Relaxed structures from a DFT study of an O vacancy holding one H in amorphous In-Ga-Zn oxide (In:Ga:Zn = 1:1:2)

They can include metastable forms and reference structures, such as a clean host or a free molecule. Learned potentials proposed many of the starting structures, and made any amorphous part.

A periodic cell (Ga18HIn18O89Zn36, charge +1), relaxed in HSE06:
162
Lattice="12.7258 0 0 0 12.7258 0 0 0 12.7258" pbc="T T T"
Zn 6.245 10.216 0.022
O 7.253 11.818 0.013
In 3.503 2.267 0.066
In 6.53 5.986 0.112
Ga 0.668 8.798 0.217
O 12.509 1.038 0.257
O 4.355 4.114 0.261
Zn 10.774 7.21 0.267
O 9.896 2.452 0.352
O 10.01 12.209 0.504
Zn 0.757 5.562 0.594
O 12.374 10.316 0.626
O 7.604 7.745 0.657
O 2.322 8.45 0.794
In 1.055 12.188 0.93
Ga 8.318 3.161 1.001
O 12.586 7.334 1.043
O 7.015 1.86 1.134
O 2.244 1.269 1.342
O 12.247 4.249 1.299
Zn 3.639 9.73 1.389
Zn 10.858 1.002 1.461
Zn 8.469 11.528 1.516
O 2.538 5.588 1.569
O 9.505 9.757 1.678
Zn 0.467 2.479 1.891
O 5.684 9.754 1.867
O 5.596 5.891 2.028
Ga 4.158 4.695 2.124
Ga 8.79 8.094 2.066
O 10.231 6.887 2.187
O 2.542 11.121 2.158
Zn 10.707 4.904 2.377
Zn 2.38 7.3 2.417
In 11.243 10.657 2.437
O 8.895 4.099 2.487
O 5.171 12.68 2.547
Zn 3.315 0.199 2.638
O 4.379 2.826 2.663
Zn 6.003 1.642 2.821
O 0.095 12.024 2.772
In 5.768 7.795 2.871
O 11.614 1.848 2.97
Zn 11.976 7.493 2.957
Ga 5.892 11.132 3.139
O 3.775 8.327 3.195
O 7.657 11.606 3.249
O 1.452 3.108 3.439
O 7.736 7.94 3.524
O 10.317 12.159 3.533
O 11.971 9.223 3.741
Ga 3.175 3.015 4.04
Ga 7.984 3.882 4.036
O 3.435 4.899 4.001
O 0.921 6.939 4.006
In 1.446 10.999 4.013
O 7.195 2.23 4.173
O 11.497 4.767 4.22
Zn 11.969 0.337 4.305
In 0.926 4.865 4.304
Zn 10.965 2.835 4.45
O 2.541 12.722 4.416
Ga 8.9 11.721 4.566
O 5.418 10.444 4.73
O 6.994 5.087 4.925
O 5.578 7.456 5.083
In 4.07 8.933 5.24
O 2.059 9.504 5.245
Zn 4.401 5.928 5.271
O 9.25 3.316 5.351
In 7.671 7.014 5.408
O 12.573 11.428 5.462
Ga 1.388 7.821 5.607
In 11.361 9.724 5.64
O 9.387 10.265 5.601
O 3.329 2.365 5.719
Zn 10.347 5.17 5.772
O 8.748 0.234 5.909
O 11.794 1.721 5.879
Ga 7.974 1.864 5.853
O 9.731 6.942 5.911
Ga 3.157 0.536 6.006
O 1.162 4.457 6.277
O 2.942 7.179 6.336
O 4.854 0.075 6.536
Zn 5.76 11.153 6.485
Zn 6.399 4.194 6.637
O 12.63 8.323 6.691
Zn 10.42 0.841 6.922
O 4.668 4.978 6.929
O 6.617 2.31 6.977
Zn 12.674 3.076 7.003
O 4.431 9.718 7.202
In 2.907 3.747 7.282
Zn 0.338 11.882 7.301
H 0.28 8.879 7.422
O 2.116 12.655 7.399
O 10.995 4.349 7.483
O 7.479 7.465 7.481
O 7.973 4.819 7.68
Zn 9.451 7.671 7.71
Zn 6.04 8.699 7.837
In 9.106 10.268 7.753
O 6.999 10.405 7.76
O 11.181 12.057 7.837
Ga 5.463 1.176 7.866
O 9.171 1.935 7.967
Zn 3.668 6.493 8.086
Ga 9.349 3.732 8.215
O 1.258 2.792 8.432
Zn 11.791 5.822 8.398
O 0.886 10.289 8.429
In 2.938 10.37 8.389
O 4.05 2.174 8.46
In 6.778 5.958 8.993
O 5.201 7.349 8.999
O 6.32 0.206 9.135
O 3.135 4.905 9.106
O 0.693 6.071 9.109
Zn 8.096 0.934 9.223
In 2.355 1.092 9.235
O 10.443 6.963 9.294
O 8.845 11.761 9.347
Zn 6.899 11.135 9.626
Ga 10.656 12.096 9.577
O 3.457 11.927 9.713
O 2.897 8.707 9.786
Zn 4.35 3.571 9.925
O 9.303 4.075 10.022
O 6.084 4.261 9.989
O 0.616 0.239 10.079
In 1.334 4.264 10.094
Zn 1.508 7.358 10.269
Zn 11.183 8.577 10.271
O 10.706 0.897 10.55
O 11.317 10.659 10.506
In 0.701 10.812 10.45
Ga 9.542 5.813 10.569
O 7.884 6.618 10.677
Zn 7.572 3.458 10.846
In 4.697 8.499 10.772
O 6.667 9.542 10.809
O 2.802 2.614 10.86
O 12.508 3.214 11.049
O 0.312 8.709 11.097
Ga 12.398 1.401 11.153
O 7.69 1.507 11.176
Zn 8.102 8.386 11.52
Ga 3.721 11.769 11.515
O 1.672 5.786 11.601
O 10.01 8.629 11.84
Zn 9.388 0.885 11.936
O 10.635 5.633 11.975
O 4.897 6.915 12.029
O 1.956 11.417 11.984
O 4.397 10.184 12.139
O 4.672 0.563 12.175
Zn 11.197 3.816 12.341
Zn 3.402 5.788 12.405
Zn 10.571 10.472 12.382
Ga 6.517 0.734 12.46
O 7.723 4.398 12.55
